Relaxed structures from a DFT study of one Rh atom on free-standing graphene with a single C vacancy

They can include metastable forms and reference structures, such as a clean host or a free molecule. Learned potentials proposed many of the starting structures, and made any amorphous part.

A slab (C71Rh, net moment 3 μB), relaxed in r2SCAN+rVV10:
72
Lattice="14.7285 0 0 -7.3642 12.7552 0 0 0 14" pbc="T T F"
C -1.231 6.378 6.125
C 1.224 6.378 6.129
C 11.042 6.376 6.149
C -1.23 7.794 6.094
C 1.223 7.794 6.102
C -2.457 8.502 6.124
C -0.004 8.503 6.088
C 2.449 8.502 6.14
C -0.004 9.919 6.1
C -1.23 10.628 6.127
C 1.222 10.627 6.139
C 4.914 -0.001 6.236
C 7.361 0 6.154
C 7.361 1.416 6.175
C 6.132 2.125 6.194
C 8.589 2.125 6.2
C 6.134 3.542 6.19
C 8.588 3.542 6.194
C 9.816 4.25 6.198
C 2.456 4.258 6.237
C 4.905 4.25 6.195
C 7.36 4.251 6.183
C 12.266 4.258 6.24
C -2.459 5.671 6.155
C -0.004 5.672 6.16
C 2.452 5.671 6.159
C 4.906 5.668 6.178
C 7.361 5.668 6.196
C 9.816 5.668 6.174
C 3.679 6.376 6.157
C 6.134 6.378 6.204
C 8.587 6.378 6.2
C -3.684 7.792 6.155
C 3.676 7.792 6.17
C 9.82 8.495 6.242
C -2.455 9.918 6.16
C 2.447 9.917 6.179
C -1.228 12.045 6.156
C 1.221 12.045 6.167
C 9.806 -0.001 6.254
C 4.908 1.416 6.252
C 9.813 1.416 6.266
C 3.676 2.124 6.336
C 11.045 2.124 6.349
C 3.679 3.544 6.253
C 11.042 3.544 6.26
C -1.236 3.561 6.348
C 1.229 3.561 6.345
C -0.004 4.261 6.284
C 6.131 7.792 6.27
C 8.59 7.792 6.263
C 4.901 8.495 6.257
C -4.899 9.906 6.349
C -3.677 10.623 6.283
C 3.669 10.623 6.306
C -3.667 12.041 6.344
C 7.361 8.505 6.353
C 4.892 9.905 6.368
C 3.659 12.04 6.366
C 2.465 1.424 6.534
C 12.256 1.424 6.547
C -1.242 2.163 6.589
C 1.235 2.163 6.583
C 7.361 9.904 6.55
C -6.113 10.6 6.591
C 6.106 10.6 6.602
C -4.875 12.746 6.583
C 4.868 12.745 6.6
C -0.003 1.562 6.86
C -6.013 11.974 6.862
C 6.008 11.973 6.873
Rh 0.001 0.003 7.912
